Relaxed structures: C2/m AlNbO4(001) on Fd-3m Si(100)

2 cells of AlNbO4(001) on 3 of Si(100), with [010] along [011]; the film is strained by +2.3% and −4.8% in the plane and +1.4% along its normal. The learned potential PET-MAD placed the film on the substrate, for up to three pairs of terminations. DFT then relaxed up to 6 Å on each side of the interface, with the rest of the substrate held and the rest of the film rigid, and the same atoms of each slab alone.

The interface (12 Al, 6 H, 12 Nb, 48 O and 51 Si atoms), relaxed in r2SCAN+rVV10:
129
Lattice="3.8403 0 0 0 11.5209 0 0 0 56" pbc="T T F"
H 1.923 1.66 6.981
H 1.923 5.5 6.981
H 1.923 9.34 6.981
H 1.915 3.691 8.131
H 1.915 7.531 8.131
H 1.915 11.371 8.131
Si 1.92 2.223 8.355
Si 1.92 6.063 8.355
Si 1.92 9.904 8.355
Si 3.839 1.896 9.646
Si 3.839 5.736 9.646
Si 3.839 9.576 9.646
Si 0 3.818 11.002
Si 0 7.658 11.002
Si 0 11.498 11.002
Si 1.92 0.002 12.358
Si 1.92 3.842 12.358
Si 1.92 7.683 12.358
Si 1.92 1.92 13.713
Si 1.92 5.76 13.713
Si 1.92 9.601 13.713
Si 0 1.92 15.071
Si 0 5.76 15.071
Si 0 9.601 15.071
Si 0 0 16.429
Si 0 3.84 16.429
Si 0 7.681 16.429
Si 1.92 0 17.786
Si 1.92 3.84 17.786
Si 1.92 7.681 17.786
Si 1.92 1.92 19.144
Si 1.92 5.76 19.144
Si 1.92 9.601 19.144
Si 0 1.92 20.502
Si 0 5.76 20.502
Si 0 9.601 20.502
Si 0 0 21.86
Si 0 3.84 21.86
Si 0 7.681 21.86
Si 1.92 0 23.217
Si 1.92 3.84 23.217
Si 1.92 7.681 23.217
Si 1.92 1.92 24.575
Si 1.92 5.76 24.575
Si 1.92 9.601 24.575
Si 3.839 1.919 25.93
Si 3.837 5.745 25.949
Si 0.003 9.61 25.942
Si 0.037 0.012 27.315
Si 0.018 3.816 27.313
Si 0.026 7.686 27.294
Si 1.978 0.018 28.709
Si 1.942 3.781 28.702
Si 1.959 7.731 28.69
Si 1.469 5.755 29.844
Si 1.153 9.636 29.768
Si 1.335 1.9 29.976
O 1.967 5.73 31.494
O 2.075 2.062 31.761
O 3.839 11.458 31.972
Al 0.054 1.695 32.066
O 0.14 3.729 32.124
O 0.157 7.652 32.123
Al 2.094 7.384 32.291
O 2.105 9.218 32.263
Nb 0.153 9.71 32.487
Nb 2.046 3.988 32.556
O 0.153 1.692 33.906
O 2.099 7.017 34.023
O 2.066 4.157 34.326
O 0.254 9.831 34.304
Nb 0.172 1.657 35.716
Nb 2.107 7.382 35.782
O 2.092 2.075 35.96
O 0.186 7.814 35.984
Al 0.197 9.696 36.119
Al 2.093 3.935 36.164
O 0.173 3.66 36.369
O 2.112 9.409 36.368
O 0.178 11.463 36.387
O 2.103 5.683 36.48
O 0.184 1.787 38.076
O 2.103 3.83 38.138
O 2.104 7.547 38.076
O 0.182 9.591 38.138
Al 0.184 3.548 38.354
Al 2.104 9.309 38.354
O 0.184 5.421 38.537
O 2.104 11.182 38.537
Nb 0.185 0.09 38.774
Nb 2.105 5.85 38.774
O 0.181 3.365 40.188
O 2.101 9.125 40.188
O 0.183 0.244 40.564
O 2.103 6.005 40.564
Nb 0.183 3.522 41.977
Nb 2.104 9.282 41.977
O 2.102 3.946 42.215
O 0.182 9.707 42.215
Al 0.181 0.062 42.399
Al 2.102 5.823 42.399
O 0.182 5.538 42.612
O 2.103 11.298 42.612
O 0.182 1.825 42.674
O 2.103 7.585 42.674
O 0.183 3.683 44.319
O 2.103 9.443 44.319
O 2.102 5.711 44.386
O 0.181 11.471 44.386
Al 0.182 5.437 44.614
Al 2.102 11.197 44.614
O 2.102 1.542 44.77
O 0.181 7.302 44.77
Nb 0.181 1.976 44.986
Nb 2.101 7.737 44.986
O 0.178 5.253 46.47
O 2.098 11.013 46.47
O 0.179 2.159 46.767
O 2.099 7.92 46.767
Nb 0.177 5.418 48.26
Nb 2.098 11.178 48.26
O 0.179 0.125 48.639
Al 0.178 2.02 48.553
O 2.099 5.885 48.639
Al 2.098 7.781 48.553
O 2.1 1.64 48.789
O 0.18 7.401 48.789
O 0.178 3.744 49.04
O 2.098 9.505 49.04

The strained slab of C2/m AlNbO4(001) alone (12 Al, 12 Nb and 48 O atoms), relaxed in r2SCAN+rVV10:
72
Lattice="3.8403 0 0 0 11.5209 0 0 0 30.72" pbc="T T F"
O 2.068 5.623 6.69
O 0.148 11.384 6.69
O 2.068 1.966 6.953
O 0.148 7.727 6.953
O 0.148 3.481 7.106
O 2.068 9.241 7.107
Al 0.148 1.588 7.18
Al 2.068 7.348 7.18
Nb 2.068 3.95 7.474
Nb 0.148 9.711 7.474
O 0.148 1.443 8.973
O 2.068 7.204 8.973
O 2.068 4.118 9.266
O 0.148 9.879 9.266
Nb 0.148 1.633 10.751
Nb 2.068 7.393 10.751
O 2.068 2.069 10.963
O 0.148 7.829 10.963
Al 2.069 3.933 11.112
Al 0.148 9.694 11.112
O 0.149 3.658 11.345
O 2.069 9.418 11.345
O 2.069 5.683 11.429
O 0.149 11.443 11.429
O 0.149 1.785 13.063
O 2.068 3.828 13.124
O 2.069 7.545 13.063
O 0.148 9.589 13.124
Al 0.149 3.546 13.34
Al 2.069 9.307 13.34
O 0.149 5.419 13.524
O 2.069 11.18 13.524
Nb 0.15 0.088 13.761
Nb 2.07 5.848 13.761
O 0.146 3.363 15.175
O 2.066 9.123 15.175
O 0.148 0.242 15.55
O 2.068 6.003 15.55
Nb 0.149 3.519 16.963
Nb 2.069 9.28 16.963
O 2.068 3.944 17.202
O 0.148 9.705 17.202
Al 0.147 0.06 17.385
Al 2.067 5.821 17.385
O 0.148 5.535 17.599
O 2.068 11.296 17.599
O 0.148 1.823 17.66
O 2.068 7.583 17.66
O 0.148 3.68 19.306
O 2.068 9.441 19.306
O 2.067 5.709 19.372
O 0.147 11.469 19.372
Al 0.147 5.435 19.601
Al 2.068 11.195 19.601
O 2.067 1.54 19.756
O 0.147 7.3 19.756
Nb 0.147 1.974 19.972
Nb 2.067 7.735 19.972
O 0.144 5.251 21.456
O 2.064 11.011 21.456
O 0.145 2.157 21.753
O 2.065 7.918 21.753
Nb 0.143 5.416 23.247
Nb 2.063 11.176 23.247
Al 0.143 2.018 23.54
Al 2.063 7.779 23.54
O 0.144 0.122 23.625
O 2.064 5.883 23.625
O 2.066 1.638 23.776
O 0.146 7.399 23.776
O 0.143 3.742 24.026
O 2.064 9.503 24.026
